Relaxed structures: Im-3m Cr(111) on P63mc CdSe(10-10)

2 cells of Cr(111) on 1 of CdSe(10-10), with [10-1] along [1-210]; the film is strained by +3.7% and −2.5% in the plane and −0.7% along its normal. The learned potential PET-MAD placed the film on the substrate, for up to three pairs of terminations. DFT then relaxed up to 6 Å on each side of the interface, with the rest of the substrate held and the rest of the film rigid, and the same atoms of each slab alone.

The interface (Cd12Cr28Se12), relaxed in r2SCAN+rVV10:
52
Lattice="4.3285 0 0 0 7.0487 0 0 0 46.08" pbc="T T F"
Se 2.163 4.154 6.954
Cd 2.167 6.536 7.791
Cd 0 3.524 8.302
Se 0.001 0.805 8.422
Se 4.328 4.354 10.856
Cd 0.001 7.003 10.941
Se 2.164 0.87 12.134
Cd 2.164 3.523 12.134
Se 2.164 4.394 14.633
Cd 2.164 7.047 14.633
Se 0 0.87 15.882
Cd 0 3.523 15.882
Se 0 4.394 18.381
Cd 0 7.047 18.381
Se 2.164 0.87 19.631
Cd 2.164 3.523 19.631
Se 2.164 4.394 22.13
Cd 2.164 7.047 22.13
Cd 0 3.388 23.218
Se 0 0.824 23.478
Se 4.327 4.799 25.46
Cd 4.327 0.464 26.193
Se 2.162 2.367 26.574
Cd 2.163 5.315 26.946
Cr 4.327 3.629 27.832
Cr 2.164 0.595 28.228
Cr 0 6.379 28.891
Cr 2.164 2.893 29.047
Cr 2.164 5.196 29.766
Cr 0 1.665 29.86
Cr 0 4.023 30.622
Cr 2.164 0.493 30.676
Cr 2.164 2.85 31.53
Cr 0 6.353 31.494
Cr 2.164 5.183 32.347
Cr 0 1.658 32.36
Cr 2.164 0.477 33.213
Cr 0 4.006 33.203
Cr 2.164 2.82 34.062
Cr 0 6.345 34.062
Cr 0 1.645 34.908
Cr 2.164 5.17 34.908
Cr 2.164 0.471 35.754
Cr 0 3.995 35.754
Cr 2.164 2.82 36.6
Cr 0 6.345 36.6
Cr 0 1.645 37.446
Cr 2.164 5.17 37.446
Cr 2.164 0.471 38.292
Cr 0 3.995 38.292
Cr 2.164 2.82 39.138
Cr 0 6.345 39.138

The strained slab of Im-3m Cr(111) alone (Cr28), relaxed in r2SCAN+rVV10:
28
Lattice="4.3285 0 0 0 7.0487 0 0 0 24" pbc="T T F"
Cr 2.165 0.573 6.483
Cr 0.001 4.097 6.483
Cr 2.165 2.944 7.397
Cr 0.001 6.468 7.397
Cr 0.001 1.769 8.13
Cr 2.165 5.294 8.13
Cr 2.165 0.578 9.028
Cr 0.001 4.103 9.028
Cr 2.165 2.926 9.88
Cr 0.001 6.45 9.88
Cr 0.001 1.742 10.715
Cr 2.165 5.266 10.715
Cr 2.165 0.565 11.575
Cr 0.001 4.09 11.575
Cr 2.165 2.91 12.423
Cr 0.001 6.434 12.423
Cr 0.001 1.735 13.269
Cr 2.165 5.26 13.269
Cr 2.165 0.56 14.115
Cr 0.001 4.085 14.115
Cr 2.165 2.91 14.961
Cr 0.001 6.434 14.961
Cr 0.001 1.735 15.807
Cr 2.165 5.26 15.807
Cr 2.165 0.56 16.653
Cr 0.001 4.085 16.653
Cr 2.165 2.91 17.499
Cr 0.001 6.434 17.499
